Relaxed crystal structures

HfZnP (R-3m), relaxed in r2SCAN+rVV10:
{"group": "R-3m", "cell": {"a": 3.704, "c": 26.169}, "sites": [["Hf", "6c", 0, 0, 0.1133], ["Zn", "6c", 0, 0, 0.2904], ["P", "3a", 0, 0, 0], ["P", "3b", 0, 0, 0.5]]}

HfZnP (P4/nmm), relaxed in r2SCAN+rVV10:
{"group": "P4/nmm", "origin": 1, "cell": {"a": 3.643, "c": 7.446}, "sites": [["Zn", "2a", 0, 0, 0], ["Hf", "2c", 0, 0.5, 0.3391], ["P", "2c", 0, 0.5, 0.6845]]}

HfZnP (Pnma), relaxed in r2SCAN+rVV10:
{"group": "Pnma", "cell": {"a": 6.71, "b": 3.52, "c": 8.082}, "sites": [["Hf", "4c", 0.0789, 0.25, 0.677], ["Zn", "4c", 0.1175, 0.25, 0.0492], ["P", "4c", 0.7052, 0.25, 0.1484]]}

HfZnP (P4/nmm), relaxed in r2SCAN+rVV10:
{"group": "P4/nmm", "origin": 1, "cell": {"a": 3.659, "c": 7.833}, "sites": [["Zn", "2c", 0, 0.5, 0.5318], ["Hf", "2c", 0, 0.5, 0.1614], ["P", "2c", 0, 0.5, 0.8323]]}

HfP (Fm-3m), relaxed in r2SCAN+rVV10:
{"group": "Fm-3m", "cell": {"a": 5.211}, "sites": [["Hf", "4a", 0, 0, 0], ["P", "4b", 0.5, 0.5, 0.5]]}

HfZnP (Pm), relaxed in r2SCAN+rVV10:
{"group": "Pm", "cell": {"a": 6.3, "b": 3.667, "c": 56.521, "beta": 88.62}, "sites": [["Hf", "1a", 0.3333, 0, 0], ["Hf", "1b", 0.8353, 0.5, -0.0033], ["Hf", "1a", 0.3204, 0, 0.0561], ["Hf", "1b", 0.8204, 0.5, 0.0558], ["Hf", "1a", 0.641, 0, 0.1071], ["Hf", "1b", 0.1412, 0.5, 0.1071], ["Hf", "1a", 0.6286, 0, 0.1653], ["Hf", "1b", 0.1283, 0.5, 0.1654], ["Hf", "1a", 0.2858, 0, 0.2162], ["Hf", "1b", 0.7857, 0.5, 0.2162], ["Hf", "1a", 0.2732, 0, 0.2746], ["Hf", "1b", 0.7732, 0.5, 0.2746], ["Hf", "1a", 0.594, 0, 0.3253], ["Hf", "1b", 0.094, 0.5, 0.3253], ["Hf", "1a", 0.5814, 0, 0.3837], ["Hf", "1b", 0.0814, 0.5, 0.3837], ["Hf", "1a", 0.2387, 0, 0.4345], ["Hf", "1b", 0.7387, 0.5, 0.4345], ["Hf", "1a", 0.2262, 0, 0.4929], ["Hf", "1b", 0.7261, 0.5, 0.4929], ["Hf", "1a", 0.5469, 0, 0.5437], ["Hf", "1b", 0.0469, 0.5, 0.5436], ["Hf", "1a", 0.533, 0, 0.6021], ["Hf", "1b", 0.0358, 0.5, 0.6018], ["Hf", "1a", 0.185, 0, 0.6549], ["Hf", "1b", 0.6955, 0.5, 0.6524], ["P", "1a", 0.6662, 0, 0.026], ["P", "1b", 0.157, 0.5, 0.0264], ["P", "1a", -0.0195, 0, 0.0814], ["P", "1b", 0.481, 0.5, 0.0814], ["P", "1a", 0.3006, 0, 0.1362], ["P", "1b", 0.8007, 0.5, 0.1362], ["P", "1a", -0.0429, 0, 0.1908], ["P", "1b", 0.4571, 0.5, 0.1907], ["P", "1a", 0.6136, 0, 0.2454], ["P", "1b", 0.1136, 0.5, 0.2454], ["P", "1a", -0.0664, 0, 0.2999], ["P", "1b", 0.4336, 0.5, 0.2999], ["P", "1a", 0.2536, 0, 0.3545], ["P", "1b", 0.7537, 0.5, 0.3545], ["P", "1a", -0.0899, 0, 0.4091], ["P", "1b", 0.4101, 0.5, 0.4091], ["P", "1a", 0.5665, 0, 0.4637], ["P", "1b", 0.0665, 0.5, 0.4637], ["P", "1a", -0.1135, 0, 0.5183], ["P", "1b", 0.3865, 0.5, 0.5183], ["P", "1a", 0.2071, 0, 0.5728], ["P", "1b", 0.7059, 0.5, 0.5729], ["P", "1a", -0.1344, 0, 0.6272], ["P", "1b", 0.3597, 0.5, 0.6282], ["P", "1a", 0.529, 0, 0.6805], ["P", "1b", 0.0045, 0.5, 0.6825], ["Zn", "1b", -0.0664, 0.5, 0.7248], ["Zn", "1b", 0.3354, 0.5, 0.7025], ["Zn", "1a", 0.6201, 0, 0.7198], ["Zn", "1a", 0.8259, 1, 0.7578], ["Zn", "1a", 0.218, 0, 0.7385], ["Zn", "1b", 0.5126, 0.5, 0.7486], ["Zn", "1a", 0.9871, 0, 0.8012], ["Zn", "1b", 0.108, 0.5, 0.7699], ["Zn", "1a", 0.4012, 0, 0.7805], ["Zn", "1b", 0.6961, 0.5, 0.7902], ["Zn", "1a", 0.1441, 0, 0.8438], ["Zn", "1b", 0.275, 0.5, 0.8126], ["Zn", "1a", 0.5683, 0, 0.8224], ["Zn", "1b", 0.8511, 0.5, 0.8334], ["Zn", "1a", 0.2966, 0, 0.8864], ["Zn", "1b", 0.43, 0.5, 0.8546], ["Zn", "1a", 0.7216, 0, 0.8654], ["Zn", "1b", 0.0123, 0.5, 0.876], ["Zn", "1a", 0.4626, 0, 0.9274], ["Zn", "1b", 0.5947, 0.5, 0.8969], ["Zn", "1a", 0.8874, 0, 0.9086], ["Zn", "1b", 0.1783, 0.5, 0.9195], ["Zn", "1a", 0.6567, 0, 0.9652], ["Zn", "1b", 0.7998, 0.5, 0.9392], ["Zn", "1a", 0.0601, 0, 0.9606], ["Zn", "1b", 0.3657, 0.5, 0.9617]]}

Zn (P6/mmm), relaxed in r2SCAN+rVV10:
{"group": "P6/mmm", "cell": {"a": 2.516, "c": 3.012}, "sites": [["Zn", "1a", 0, 0, 0]]}

HfZnP (P3m1), relaxed in r2SCAN+rVV10:
{"group": "P3m1", "cell": {"a": 3.679, "c": 114.759}, "sites": [["Hf", "1b", "1/3", "2/3", 0], ["Hf", "1b", "1/3", "2/3", 0.0279], ["Hf", "1c", "2/3", "1/3", 0.053], ["Hf", "1c", "2/3", "1/3", 0.0815], ["Hf", "1b", "1/3", "2/3", 0.1064], ["Hf", "1b", "1/3", "2/3", 0.135], ["Hf", "1c", "2/3", "1/3", 0.1598], ["Hf", "1c", "2/3", "1/3", 0.1884], ["Hf", "1b", "1/3", "2/3", 0.2132], ["Hf", "1b", "1/3", "2/3", 0.2419], ["Hf", "1c", "2/3", "1/3", 0.2667], ["Hf", "1c", "2/3", "1/3", 0.2953], ["Hf", "1b", "1/3", "2/3", 0.3201], ["Hf", "1b", "1/3", "2/3", 0.3487], ["Hf", "1c", "2/3", "1/3", 0.3735], ["Hf", "1c", "2/3", "1/3", 0.4022], ["Hf", "1b", "1/3", "2/3", 0.427], ["Hf", "1b", "1/3", "2/3", 0.4556], ["Hf", "1c", "2/3", "1/3", 0.4804], ["Hf", "1c", "2/3", "1/3", 0.509], ["Hf", "1b", "1/3", "2/3", 0.5338], ["Hf", "1b", "1/3", "2/3", 0.5625], ["Hf", "1c", "2/3", "1/3", 0.5873], ["Hf", "1c", "2/3", "1/3", 0.6159], ["Hf", "1b", "1/3", "2/3", 0.6408], ["Hf", "1b", "1/3", "2/3", 0.6691], ["P", "1c", "2/3", "1/3", 0.0134], ["P", "1a", 0, 0, 0.0404], ["P", "1b", "1/3", "2/3", 0.0672], ["P", "1a", 0, 0, 0.0939], ["P", "1c", "2/3", "1/3", 0.1207], ["P", "1a", 0, 0, 0.1474], ["P", "1b", "1/3", "2/3", 0.1741], ["P", "1a", 0, 0, 0.2008], ["P", "1c", "2/3", "1/3", 0.2275], ["P", "1a", 0, 0, 0.2543], ["P", "1b", "1/3", "2/3", 0.281], ["P", "1a", 0, 0, 0.3077], ["P", "1c", "2/3", "1/3", 0.3344], ["P", "1a", 0, 0, 0.3611], ["P", "1b", "1/3", "2/3", 0.3878], ["P", "1a", 0, 0, 0.4146], ["P", "1c", "2/3", "1/3", 0.4413], ["P", "1a", 0, 0, 0.468], ["P", "1b", "1/3", "2/3", 0.4947], ["P", "1a", 0, 0, 0.5214], ["P", "1c", "2/3", "1/3", 0.5482], ["P", "1a", 0, 0, 0.5749], ["P", "1b", "1/3", "2/3", 0.6016], ["P", "1a", 0, 0, 0.6284], ["P", "1c", "2/3", "1/3", 0.6552], ["P", "1a", 0, 0, 0.6831], ["Zn", "1b", "1/3", "2/3", 0.6937], ["Zn", "1a", 0, 0, 0.7057], ["Zn", "1b", "1/3", "2/3", 0.7168], ["Zn", "1a", 0, 0, 0.7284], ["Zn", "1b", "1/3", "2/3", 0.7399], ["Zn", "1a", 0, 0, 0.7514], ["Zn", "1b", "1/3", "2/3", 0.763], ["Zn", "1a", 0, 0, 0.7746], ["Zn", "1b", "1/3", "2/3", 0.7861], ["Zn", "1a", 0, 0, 0.7978], ["Zn", "1b", "1/3", "2/3", 0.8094], ["Zn", "1a", 0, 0, 0.821], ["Zn", "1b", "1/3", "2/3", 0.8326], ["Zn", "1a", 0, 0, 0.8442], ["Zn", "1b", "1/3", "2/3", 0.8558], ["Zn", "1a", 0, 0, 0.8674], ["Zn", "1b", "1/3", "2/3", 0.8791], ["Zn", "1a", 0, 0, 0.8906], ["Zn", "1b", "1/3", "2/3", 0.9023], ["Zn", "1a", 0, 0, 0.9139], ["Zn", "1b", "1/3", "2/3", 0.9255], ["Zn", "1a", 0, 0, 0.9373], ["Zn", "1b", "1/3", "2/3", 0.949], ["Zn", "1a", 0, 0, 0.9607], ["Zn", "1b", "1/3", "2/3", 0.9729], ["Zn", "1a", 0, 0, 0.9841]]}

HfZnP (P21/m), relaxed in r2SCAN+rVV10:
{"group": "P2_1/m", "cell": {"a": 6.341, "b": 3.67, "c": 56.252, "beta": 88.57}, "sites": [["P", "2e", 0.25, 0.25, 0], ["Hf", "2e", 0.078, 0.75, 0.0254], ["Hf", "2e", 0.5779, 0.25, 0.0254], ["P", "2e", 0.4051, 0.75, 0.0547], ["P", "2e", 0.9051, 0.25, 0.0547], ["Hf", "2e", 0.0649, 0.75, 0.0839], ["Hf", "2e", 0.5651, 0.25, 0.084], ["P", "2e", 0.7258, 0.75, 0.1094], ["P", "2e", 0.2258, 0.25, 0.1094], ["Hf", "2e", 0.3865, 0.75, 0.1348], ["Hf", "2e", 0.8866, 0.25, 0.1348], ["P", "2e", 0.0465, 0.75, 0.1641], ["P", "2e", 0.5466, 0.25, 0.1641], ["Hf", "2e", 0.3738, 0.75, 0.1933], ["Hf", "2e", 0.8735, 0.25, 0.1933], ["P", "2e", 0.7021, 0.75, 0.2189], ["P", "2e", 0.2014, 0.25, 0.2187], ["Hf", "2e", 0.032, 0.75, 0.2443], ["Hf", "2e", 0.5285, 0.25, 0.2443], ["P", "2e", 0.3572, 0.75, 0.2736], ["P", "2e", 0.856, 0.25, 0.2733], ["Hf", "2e", 0.0058, 0.75, 0.3027], ["Hf", "2e", 0.5239, 0.25, 0.3027], ["P", "2e", 0.6807, 0.75, 0.3295], ["P", "2e", 0.181, 0.25, 0.3275], ["Hf", "2e", 0.3421, 0.75, 0.3538], ["Zn", "2e", 0.9913, 0.25, 0.3627], ["Zn", "2e", 0.6271, 0.25, 0.3771], ["Zn", "2e", 0.9323, 0.75, 0.3902], ["Zn", "2e", 0.2527, 0.25, 0.3972], ["Zn", "2e", 0.5304, 0.75, 0.4085], ["Zn", "2e", 0.8242, 0.25, 0.4212], ["Zn", "2e", 0.1233, 0.75, 0.4303], ["Zn", "2e", 0.4176, 0.25, 0.4407], ["Zn", "2e", 0.703, 0.75, 0.4525], ["Zn", "2e", 0.9922, 0.25, 0.4629], ["Zn", "2e", 0.2829, 0.75, 0.4728], ["Zn", "2e", 0.5683, 0.25, 0.4841], ["Zn", "2e", 0.8565, 0.75, 0.4949]]}

HfZnP (P21/m), relaxed in r2SCAN+rVV10:
{"group": "P2_1/m", "cell": {"a": 6.217, "b": 3.635, "c": 58.316, "beta": 90.4}, "sites": [["Hf", "2e", 0.25, 0.25, 0], ["P", "2e", 0.0862, 0.75, 0.0264], ["P", "2e", 0.5863, 0.25, 0.0264], ["Hf", "2e", 0.4223, 0.75, 0.0533], ["Hf", "2e", 0.9223, 0.25, 0.0533], ["P", "2e", 0.0897, 0.75, 0.0817], ["P", "2e", 0.5897, 0.25, 0.0817], ["Hf", "2e", 0.426, 0.75, 0.1102], ["Hf", "2e", 0.9261, 0.25, 0.1103], ["P", "2e", 0.7624, 0.75, 0.1353], ["P", "2e", 0.2624, 0.25, 0.1354], ["Hf", "2e", 0.0985, 0.75, 0.1605], ["Hf", "2e", 0.5986, 0.25, 0.1605], ["P", "2e", 0.4351, 0.75, 0.1888], ["P", "2e", 0.9351, 0.25, 0.1888], ["Hf", "2e", 0.1024, 0.75, 0.2172], ["Hf", "2e", 0.6022, 0.25, 0.2173], ["P", "2e", 0.7697, 0.75, 0.2423], ["P", "2e", 0.2689, 0.25, 0.2423], ["Hf", "2e", 0.4368, 0.75, 0.2672], ["Hf", "2e", 0.9358, 0.25, 0.2674], ["P", "2e", 0.1041, 0.75, 0.2958], ["P", "2e", 0.6027, 0.25, 0.2962], ["Hf", "2e", 0.4406, 0.75, 0.3231], ["Hf", "2e", 0.9407, 0.25, 0.324], ["P", "2e", 0.764, 0.75, 0.3491], ["Zn", "2e", 0.2985, 0.25, 0.3572], ["Zn", "2e", 0.8907, 0.25, 0.3743], ["Zn", "2e", 0.2287, 0.75, 0.386], ["Zn", "2e", 0.5285, 0.25, 0.3966], ["Zn", "2e", 0.829, 0.75, 0.4062], ["Zn", "2e", 0.1388, 0.25, 0.4175], ["Zn", "2e", 0.455, 0.75, 0.4286], ["Zn", "2e", 0.7686, 0.25, 0.44], ["Zn", "2e", 0.0798, 0.75, 0.4501], ["Zn", "2e", 0.3954, 0.25, 0.4614], ["Zn", "2e", 0.7103, 0.75, 0.4725], ["Zn", "2e", 0.0286, 0.25, 0.4835], ["Zn", "2e", 0.3444, 0.75, 0.4949]]}

HfZnP (P21/m), relaxed in r2SCAN+rVV10:
{"group": "P2_1/m", "cell": {"a": 6.282, "b": 3.668, "c": 57.01, "beta": 89.89}, "sites": [["Hf", "2e", 0.25, 0.25, 0], ["P", "2e", 0.0841, 0.75, 0.0265], ["P", "2e", 0.5841, 0.25, 0.0265], ["Hf", "2e", 0.418, 0.75, 0.0525], ["Hf", "2e", 0.918, 0.25, 0.0525], ["P", "2e", 0.752, 0.75, 0.0809], ["P", "2e", 0.252, 0.25, 0.081], ["Hf", "2e", 0.417, 0.75, 0.1099], ["Hf", "2e", 0.917, 0.25, 0.1099], ["P", "2e", 0.0821, 0.75, 0.1352], ["P", "2e", 0.5821, 0.25, 0.1352], ["Hf", "2e", 0.7471, 0.75, 0.1605], ["Hf", "2e", 0.2471, 0.25, 0.1605], ["P", "2e", 0.4123, 0.75, 0.1894], ["P", "2e", 0.9123, 0.25, 0.1894], ["Hf", "2e", 0.7461, 0.75, 0.2182], ["Hf", "2e", 0.2462, 0.25, 0.2182], ["P", "2e", 0.0799, 0.75, 0.2436], ["P", "2e", 0.5806, 0.25, 0.2436], ["Hf", "2e", 0.4141, 0.75, 0.2688], ["Hf", "2e", 0.9148, 0.25, 0.2691], ["P", "2e", 0.747, 0.75, 0.2979], ["P", "2e", 0.2496, 0.25, 0.2982], ["Hf", "2e", 0.4103, 0.75, 0.3258], ["Hf", "2e", 0.9141, 0.25, 0.3265], ["P", "2e", 0.089, 0.75, 0.3519], ["Zn", "2e", 0.5596, 0.25, 0.3596], ["Zn", "2e", 0.9569, 0.25, 0.3774], ["Zn", "2e", 0.6179, 0.75, 0.3886], ["Zn", "2e", 0.3272, 0.25, 0.3991], ["Zn", "2e", 0.0321, 0.75, 0.409], ["Zn", "2e", 0.7309, 0.25, 0.4197], ["Zn", "2e", 0.4208, 0.75, 0.431], ["Zn", "2e", 0.1248, 0.25, 0.4423], ["Zn", "2e", 0.8264, 0.75, 0.4517], ["Zn", "2e", 0.5265, 0.25, 0.4625], ["Zn", "2e", 0.2337, 0.75, 0.4739], ["Zn", "2e", 0.9383, 0.25, 0.4838], ["Zn", "2e", 0.6473, 0.75, 0.4945]]}

HfZnP (P3m1), relaxed in r2SCAN+rVV10:
{"group": "P3m1", "cell": {"a": 3.659, "c": 26.959}, "sites": [["Hf", "1b", "1/3", "2/3", 0], ["Hf", "1b", "1/3", "2/3", 0.1192], ["Hf", "1c", "2/3", "1/3", 0.2268], ["Hf", "1c", "2/3", "1/3", 0.3484], ["Hf", "1b", "1/3", "2/3", 0.4554], ["Hf", "1b", "1/3", "2/3", 0.5761], ["P", "1c", "2/3", "1/3", 0.0573], ["P", "1a", 0, 0, 0.1728], ["P", "1b", "1/3", "2/3", 0.2875], ["P", "1a", 0, 0, 0.402], ["P", "1c", "2/3", "1/3", 0.5166], ["P", "1a", 0, 0, 0.6359], ["Zn", "1b", "1/3", "2/3", 0.6816], ["Zn", "1a", 0, 0, 0.7336], ["Zn", "1b", "1/3", "2/3", 0.7813], ["Zn", "1a", 0, 0, 0.832], ["Zn", "1b", "1/3", "2/3", 0.8839], ["Zn", "1a", 0, 0, 0.9317]]}

HfZnP (C2/c), relaxed in r2SCAN+rVV10:
{"group": "C2/c", "cell": {"a": 88.884, "b": 5.197, "c": 5.196, "beta": 90.41}, "sites": [["Hf", "8f", 0.0899, 0.241, 0.2233], ["Hf", "8f", 0.1175, 0.2492, 0.7345], ["Hf", "8f", 0.1473, 0.2504, 0.2385], ["Hf", "8f", 0.1768, 0.2498, 0.741], ["Hf", "8f", 0.2059, 0.25, 0.2446], ["Hf", "8f", 0.2352, 0.2501, 0.7481], ["Zn", "8f", 0.0117, 0.1263, 0.0834], ["Zn", "8f", 0.0119, 0.3738, 0.5941], ["Zn", "8f", 0.0358, 0.3764, 0.9649], ["Zn", "8f", 0.0363, 0.1221, 0.4968], ["Zn", "8f", 0.0587, 0.3768, 0.3161], ["Zn", "8f", 0.0616, 0.1102, 0.8942], ["P", "8f", 0.0875, 0.2583, 0.7221], ["P", "8f", 0.1183, 0.2507, 0.2344], ["P", "8f", 0.1472, 0.2498, 0.7381], ["P", "8f", 0.1766, 0.2502, 0.241], ["P", "8f", 0.206, 0.25, 0.7446], ["P", "8f", 0.2354, 0.2499, 0.2482]]}

HfZnP (P3), relaxed in r2SCAN+rVV10:
{"group": "P3", "cell": {"a": 6.305, "c": 35.804}, "sites": [["Hf", "3d", 0.3362, 0.0139, 0], ["Hf", "3d", 0.3332, -0.0017, 0.0902], ["Hf", "1a", 0, 0, 0.1715], ["Hf", "1b", "1/3", "2/3", 0.1714], ["Hf", "1c", "2/3", "1/3", 0.1715], ["Hf", "1a", 0, 0, 0.2635], ["Hf", "1b", "1/3", "2/3", 0.2634], ["Hf", "1c", "2/3", "1/3", 0.2635], ["Hf", "3d", 0.3334, 0.0001, 0.3442], ["Hf", "3d", 0.3334, 0.0001, 0.4363], ["Hf", "1a", 0, 0, 0.517], ["Hf", "1b", "1/3", "2/3", 0.5169], ["Hf", "1c", "2/3", "1/3", 0.5171], ["Hf", "1a", 0, 0, 0.6078], ["Hf", "1b", "1/3", "2/3", 0.6065], ["Hf", "1c", "2/3", "1/3", 0.6086], ["P", "1a", 0, 0, 0.0436], ["P", "1b", "1/3", "2/3", 0.0426], ["P", "1c", "2/3", "1/3", 0.044], ["P", "3d", 0.6673, 0.0008, 0.1307], ["P", "3d", 0.3333, -0.0001, 0.2174], ["P", "3d", 0.6666, 0, 0.3038], ["P", "1a", 0, 0, 0.3902], ["P", "1b", "1/3", "2/3", 0.3902], ["P", "1c", "2/3", "1/3", 0.3902], ["P", "3d", 0.6666, -0.0001, 0.4768], ["P", "3d", 0.3341, 0.0022, 0.5634], ["P", "3d", 0.6583, -0.0129, 0.6526], ["Zn", "3d", 0.3441, 0.0313, 0.6847], ["Zn", "3d", 0.59, 0.9001, 0.728], ["Zn", "3d", 0.3885, 0.1067, 0.7616], ["Zn", "3d", 0.604, 0.895, 0.8002], ["Zn", "3d", 0.3909, 0.1052, 0.8371], ["Zn", "3d", 0.5968, 0.9002, 0.8737], ["Zn", "3d", 0.3638, 0.0871, 0.9129], ["Zn", "3d", 0.5989, 0.9196, 0.9471]]}
